Relaxed surfaces of Y2Ni2O7 (Fd-3m)

Miller indices refer to the conventional cell with roughly a = 10.0 Å. A slab's termination, or an adsorbate's site, needn't be the most stable one. Unless it was free, the lattice is the bulk crystal's, which may come from another functional.

A (110) slab (12 Ni, 42 O and 12 Y atoms), relaxed in r2SCAN+U:
66
Lattice="6.937 0 0 0 9.8104 0 0 0 25.7055" pbc="T T F"
Y 1.734 2.905 7.694
O 3.584 3.735 7.97
O 6.821 3.735 7.97
O 1.079 6.049 8.104
O 2.39 6.049 8.104
Ni 5.203 3.145 8.229
O 1.734 1.27 8.992
O 5.203 8.604 9.22
O 5.203 1.691 9.3
O 5.203 5.599 9.26
Ni 0.076 4.906 9.443
Ni 3.392 4.906 9.443
O 1.734 8.315 9.503
O 1.734 4.094 9.591
Y 0.013 9.701 9.595
Y 3.456 9.701 9.595
O 3.813 3.63 10.822
O 6.592 3.63 10.822
O 0.327 6.122 10.813
O 3.142 6.122 10.813
Y 5.203 7.195 10.913
Y 1.734 2.374 11.116
Ni 5.203 2.412 11.123
Ni 1.734 7.377 11.149
O 3.769 1.186 11.433
O 6.636 1.186 11.433
O 0.27 8.517 11.496
O 3.199 8.517 11.496
O 1.734 0.696 12.853
O 5.203 3.183 12.853
O 1.734 3.586 12.853
Y 3.469 4.899 12.853
Y 6.936 4.899 12.853
O 5.203 6.157 12.853
O 1.734 6.531 12.853
O 5.203 9.029 12.853
Ni 3.489 9.767 12.853
Ni 6.916 9.767 12.853
O 0.27 8.517 14.209
O 3.199 8.517 14.209
O 3.769 1.186 14.272
O 6.636 1.186 14.272
Y 1.734 2.374 14.589
Ni 5.203 2.412 14.582
Ni 1.734 7.377 14.556
Y 5.203 7.195 14.792
O 3.813 3.63 14.884
O 6.592 3.63 14.884
O 0.327 6.122 14.892
O 3.142 6.122 14.892
O 1.734 4.094 16.115
Y 0.013 9.701 16.11
Y 3.456 9.701 16.11
O 1.734 8.315 16.202
Ni 0.076 4.906 16.263
Ni 3.392 4.906 16.263
O 5.203 1.691 16.406
O 5.203 5.599 16.446
O 5.203 8.604 16.486
O 1.734 1.27 16.714
Ni 5.203 3.145 17.476
O 1.079 6.049 17.602
O 2.39 6.049 17.602
O 3.584 3.735 17.735
O 6.821 3.735 17.735
Y 1.734 2.905 18.012

A (110) slab (12 Ni, 42 O and 12 Y atoms), relaxed in r2SCAN+U with the first 22 atoms held:
66
Lattice="6.937 0 0 0 9.8104 0 0 0 24.2949" pbc="T T F"
Ni 0 0 11.118
Ni 3.468 0 11.118
O 1.734 0.769 11.118
O 5.203 3.221 11.118
O 1.734 3.679 11.118
Y 0 4.905 11.118
Y 3.468 4.905 11.118
O 5.203 6.131 11.118
O 1.734 6.589 11.118
O 5.203 9.042 11.118
O 3.792 1.226 12.529
O 6.613 1.226 12.529
O 0.324 8.584 12.529
O 3.145 8.584 12.529
Y 1.734 2.453 12.853
Ni 5.203 2.453 12.853
Ni 1.734 7.358 12.853
Y 5.203 7.358 12.853
O 3.792 3.679 13.176
O 6.613 3.679 13.176
O 0.324 6.131 13.176
O 3.145 6.131 13.176
O 1.734 1.265 7.472
O 5.203 8.546 7.472
O 1.734 4.445 7.6
O 5.203 5.366 7.6
O 5.203 1.579 7.71
O 1.734 8.231 7.71
Y 0 0 7.763
Y 3.468 0 7.763
Ni 0 4.905 7.904
Ni 3.468 4.905 7.904
O 3.765 3.599 9.089
O 6.64 3.599 9.089
O 0.297 6.212 9.089
O 3.172 6.212 9.089
Y 1.734 2.455 9.236
Y 5.203 7.355 9.236
Ni 5.203 2.357 9.39
Ni 1.734 7.453 9.39
O 3.765 1.219 9.721
O 6.64 1.219 9.721
O 0.297 8.591 9.721
O 3.172 8.591 9.721
O 5.203 1.624 14.543
O 1.734 8.186 14.543
O 1.734 4.151 14.562
Ni 0 4.905 14.57
Ni 3.468 4.905 14.57
O 5.203 5.659 14.562
O 1.734 1.324 14.731
O 5.203 8.486 14.731
Y 0 0 14.874
Y 3.468 0 14.874
O 3.821 3.724 15.95
O 6.585 3.724 15.95
O 0.352 6.086 15.95
O 3.116 6.086 15.95
Ni 5.203 2.501 16.1
Ni 1.734 7.309 16.1
Y 1.734 2.732 16.317
Y 5.203 7.078 16.317
O 3.771 1.451 16.626
O 6.634 1.451 16.626
O 0.303 8.359 16.626
O 3.166 8.359 16.626

A (111) slab (8 Ni, 28 O and 8 Y atoms), relaxed in r2SCAN+U with the first 19 atoms held:
44
Lattice="6.937 0 0 -3.4685 6.0076 0 0 0 25.2121" pbc="T T F"
O 0.324 2.189 11.011
O 3.145 2.189 11.011
O 1.734 4.633 11.011
Ni 1.734 1.001 11.454
Y 5.203 1.001 11.454
Ni 0 4.005 11.454
Ni 3.468 4.005 11.454
O -1.734 3.378 11.898
O -3.145 5.821 11.898
O -0.324 5.821 11.898
O 1.734 1.375 13.314
O 0.324 3.818 13.314
O 3.145 3.818 13.314
O 5.203 1.001 13.578
Y 0 0 14.286
Y 3.468 0 14.286
Y -1.734 3.004 14.286
Ni 1.734 3.004 14.286
O -1.734 5.006 14.994
O 1.734 3.004 7.75
O -1.734 3.359 7.81
O -3.161 5.83 7.81
O -0.308 5.83 7.81
Y 0.036 2.023 8.573
Y 3.433 2.023 8.573
Y 1.734 4.965 8.573
Ni -1.734 5.006 8.724
O 5.203 1.001 9.318
O 1.734 0.654 9.65
O -0.3 4.179 9.65
O 3.769 4.179 9.65
O 0.307 2.18 15.197
O 3.161 2.18 15.197
O 1.734 4.651 15.197
O 3.764 0.17 16.767
O 6.642 0.17 16.767
O 5.203 2.663 16.767
Ni 0.065 2.04 16.995
Ni 3.403 2.04 16.995
Ni 1.734 4.931 16.995
Y -1.734 5.006 17.182
O 1.734 1.411 17.466
O 0.355 3.8 17.466
O 3.113 3.8 17.466

A (331) slab (20 Ni, 70 O and 20 Y atoms), relaxed in r2SCAN+U with the first 42 atoms held:
110
Lattice="6.937 0 0 3.4685 15.1188 0 0 0 26.4107" pbc="T T F"
O 5.203 5.522 11.236
Ni 3.468 4.774 11.412
Ni 6.937 4.774 11.412
Ni 5.203 12.334 11.412
Y 8.671 12.334 11.412
O 1.734 4.026 11.589
O 3.792 11.214 12.009
O 6.613 11.214 12.009
O 5.203 1.639 12.151
O 1.734 1.194 12.256
Y 0 0 12.538
Y 3.468 0 12.538
O 3.145 6.292 12.504
O 7.261 6.292 12.504
Ni 1.734 7.559 12.538
Y 5.203 7.559 12.538
O 3.145 8.827 12.571
O 7.261 8.827 12.571
O 8.671 13.925 12.819
O 5.203 13.48 12.924
O 3.792 3.904 13.067
O 6.613 3.904 13.067
O 8.671 11.093 13.487
Y 1.734 2.785 13.663
Ni 5.203 2.785 13.663
Ni 3.468 10.344 13.663
Ni 6.937 10.344 13.663
O 5.203 9.596 13.839
O 3.792 1.666 14.259
O 6.613 1.666 14.259
O 1.734 7.209 14.402
O 5.203 6.764 14.507
Y 3.468 5.57 14.788
Y 6.937 5.57 14.788
O 3.792 11.862 14.755
O 6.613 11.862 14.755
Ni 5.203 13.13 14.788
Y 8.671 13.13 14.788
O 3.792 14.397 14.822
O 6.613 14.397 14.822
O 1.734 4.377 15.07
O 5.203 3.931 15.175
O 5.203 5.141 7.554
O 1.734 5.499 7.79
O 3.784 10.523 7.985
O 6.622 10.523 7.985
Y 8.671 11.766 7.981
O 1.734 2.711 8.142
Y 3.478 3.994 8.165
Y 6.927 3.994 8.165
Ni 5.203 11.659 8.248
O 3.814 12.914 8.178
O 6.591 12.914 8.178
O 5.203 2.412 8.463
O 3.156 7.758 8.619
O 7.25 7.758 8.619
Y 5.203 6.722 9.015
Ni 1.734 6.695 9.217
O 5.203 14.955 9.164
O 8.671 13.64 9.285
Ni 3.528 14.273 9.312
Ni 6.877 14.273 9.312
O 3.183 5.609 9.795
O 7.222 5.609 9.795
O 8.671 10.839 9.861
O 5.203 11.171 9.966
Y 3.434 9.462 10.063
Y 6.971 9.462 10.063
Y 1.734 1.94 10.155
O 3.779 0.734 10.264
O 6.626 0.734 10.264
Ni 5.203 2.03 10.279
O 3.774 3.248 10.344
O 6.632 3.248 10.344
O 5.203 8.346 10.514
O 8.671 7.926 10.691
O 3.765 13.43 10.873
O 6.641 13.43 10.873
O 3.16 9.507 15.308
O 7.246 9.507 15.308
O 1.734 1.549 15.745
Ni 3.464 0.789 15.907
Ni 6.942 0.789 15.907
Ni 8.671 8.459 15.888
Y 5.203 8.451 15.977
O 5.203 0.056 16.074
O 3.188 7.311 16.47
O 7.217 7.311 16.47
O 5.203 12.711 16.576
O 8.671 12.466 16.832
Ni 5.203 3.439 16.882
O 3.822 2.276 16.986
O 6.583 2.276 16.986
Y 1.734 3.43 17.082
O 3.745 4.648 17.086
O 6.66 4.648 17.086
Y 3.47 11.144 17.14
Y 6.935 11.144 17.14
O 8.671 9.643 17.371
O 5.203 9.942 17.475
O 3.82 15.04 17.51
O 6.585 15.04 17.51
Ni 3.477 6.242 17.886
Ni 6.928 6.242 17.886
Ni 5.203 13.862 17.923
Y 8.671 14.132 18.096
O 1.734 5.735 18.24
O 5.203 6.702 18.164
O 3.765 12.911 18.65
O 6.64 12.911 18.65

A (211) slab (24 Ni, 84 O and 24 Y atoms), relaxed in r2SCAN+U:
132
Lattice="6.937 0 0 0 16.9921 0 0 0 27.3152" pbc="T T F"
O 0.28 16.964 7.528
O 3.01 0.273 7.587
O 1.713 14.694 7.821
O 2.912 14.094 8.006
Y 4.057 11.795 8.124
O 4.747 1.981 8.306
O 2.28 10.721 8.334
O 1.74 6.524 8.407
Ni 3.027 1.838 8.501
O 5.195 6.695 8.475
Y 5.253 16.734 8.45
Ni 1.666 16.438 8.553
Y 1.753 8.607 8.781
Ni 5.185 8.396 9.074
O 5.17 10.247 9.12
O 5.157 14.451 9.116
O 3.037 3.433 9.415
O 0.312 3.452 9.477
Y 0.041 5.711 9.54
Y 3.414 5.75 9.571
O 0.259 15.92 9.678
O 3.097 15.967 9.683
O 1.937 1.203 9.837
O 3.576 8.113 9.826
O 6.821 8.173 9.792
O 6.507 12.326 9.83
Ni 6.816 14.143 9.888
Ni 3.428 14.21 9.856
O 3.74 12.353 10.078
Y 5.322 2.816 10.442
O 1.662 13.722 10.401
O 5.209 0.616 10.495
Y 1.59 11.418 10.478
Ni 1.692 2.978 10.646
O 5.177 4.963 10.577
Ni 5.2 11.305 10.739
O 1.708 4.778 11.023
O 1.722 9.054 11.078
O 3.794 10.34 11.503
O 6.607 10.374 11.472
Ni 0.014 8.522 11.641
O 3.774 14.628 11.618
O 6.563 14.589 11.626
Y 3.45 0.113 11.651
Ni 3.428 8.511 11.662
O 0.339 2.324 11.813
O 3.133 2.41 11.82
O 3.11 6.649 11.814
O 0.32 6.66 11.795
Y 6.812 16.98 11.757
O 5.189 8.006 12.194
O 5.205 12.295 12.359
Y 5.197 5.583 12.609
Ni 1.711 5.675 12.628
O 1.705 12.018 12.567
O 1.71 16.336 12.647
Y 1.749 14.176 12.735
Ni 5.159 14.157 12.748
O 5.202 3.235 12.987
O 5.151 16.03 13.07
O 0.307 4.678 13.441
O 3.127 4.693 13.428
O 3.153 8.92 13.44
O 0.279 8.958 13.423
Y 3.452 11.303 13.618
Ni 3.46 2.843 13.651
Ni 6.928 2.821 13.664
Y 6.921 11.353 13.697
O 3.775 0.986 13.874
O 6.595 0.971 13.887
O 3.748 13.698 13.892
O 6.622 13.736 13.875
O 1.683 6.626 14.246
O 1.733 2.429 14.328
Ni 1.691 8.499 14.567
Y 5.217 8.481 14.58
Y 1.729 0.081 14.706
O 5.179 6.321 14.668
O 5.173 10.638 14.748
Ni 5.179 16.981 14.687
O 1.737 10.361 14.956
O 1.721 14.65 15.122
O 3.807 3.34 15.503
O 6.601 3.254 15.496
O 3.788 15.996 15.52
O 6.579 16.008 15.501
Y 3.344 5.676 15.558
Y 6.919 5.551 15.664
O 0.306 8.028 15.697
O 3.094 8.067 15.689
Ni 3.483 14.134 15.674
Ni 6.897 14.145 15.654
O 0.325 12.316 15.812
O 3.139 12.282 15.843
O 5.19 13.602 16.238
O 5.177 0.886 16.293
Ni 1.732 11.351 16.576
O 1.708 0.701 16.738
Ni 5.16 2.686 16.67
O 1.74 5.048 16.82
Y 5.059 11.238 16.838
Y 1.854 2.848 16.874
O 5.13 8.934 16.915
O 0.272 10.303 17.237
Ni 3.348 8.513 17.428
O 5.406 4.461 17.478
Ni 6.897 8.446 17.459
O 3.039 10.33 17.486
O 0.107 14.543 17.49
O 3.353 14.484 17.524
O 3.727 6.737 17.637
O 6.565 6.689 17.632
Y 6.883 16.906 17.744
O 3.781 2.212 17.838
Y 3.509 16.945 17.775
O 6.505 2.231 17.9
O 1.689 8.205 18.199
O 1.701 12.409 18.195
Ni 1.716 14.26 18.241
Y 5.221 14.049 18.535
Ni 6.495 3.826 18.814
Ni 5.135 6.218 18.763
O 1.726 15.961 18.84
Y 1.785 5.922 18.865
O 5.208 16.132 18.908
O 1.279 3.683 19.009
O 5.749 11.935 18.981
Y 0.588 10.861 19.191
O 6.38 8.562 19.31
O 5.181 7.962 19.494
O 6.479 5.391 19.728
O 3.748 5.692 19.787
